Crystal record: LiSr2CBr (P4/mmm)

LiSr2CBr was derived from NaSr2CBr (P4mm; itself a randomly generated crystal) by replacing Na by Li.

Method
VASP relaxed the cell in PBE, with PBE PAW potentials (Li_sv, C, Br, Sr_sv), a 520 eV cutoff, Gaussian smearing of 0.1 eV. A copy was also relaxed with the machine-learned potential PET-OMAD-S.

Computing times, on virtual CPUs of a shared server
Method | k-points | One run
PBE (VASP) | 6×6×7 | 64 s on 1 CPU
PET-OMAD-S | n/a | under 1 s on 1 CPU
One run is the wall time to compute the 5-atom cell from scratch, at fixed geometry with those k-points, plus any analysis of its bands, orbitals and charges, which differs between methods.

The cell's proportions changed by 22% as it relaxed. The density of states is a broadened average over interpolated bands, and can be 20% or more from the value at the Fermi level itself. The formation energy's elemental references include the Br2 molecule and diamond-cubic C.

Structure
The crystal is tetragonal (P4/mmm). Its primitive cell in extended XYZ format, in Å:
5
Lattice="5.4865 0 0 0 0 -5.4865 0 4.1968 0" pbc="T T T"
C 2.743 2.982 -2.743
Li 2.743 0.884 -2.743
Br 0 0.884 0
Sr 0 2.982 -2.743
Sr 2.743 2.982 0

Properties
Method | Formation energy (eV/atom) | Volume per atom (Å³) | Bulk modulus (GPa) | Density of states at E_F (states/eV per atom)
PBE | −0.379 | 25.27 | n/a | 0.23
PET-OMAD-S | −0.388 | 23.95 | 31 | n/a

It has no band gap in PBE, and the states at the Fermi level are mainly C p and Sr d.

Stability
At 0 K, PET-OMAD-S finds no imaginary vibration in a supercell of 80 atoms.